Relaxed crystal structures

Ta3Si2N (P4132), relaxed in r2SCAN:
{"group": "P4_132", "cell": {"a": 6.884}, "sites": [["Ta", "12d", 0.125, 0.2022, 0.4522], ["Si", "8c", 0.0702, 0.0702, 0.0702], ["N", "4a", 0.375, 0.375, 0.375]]}
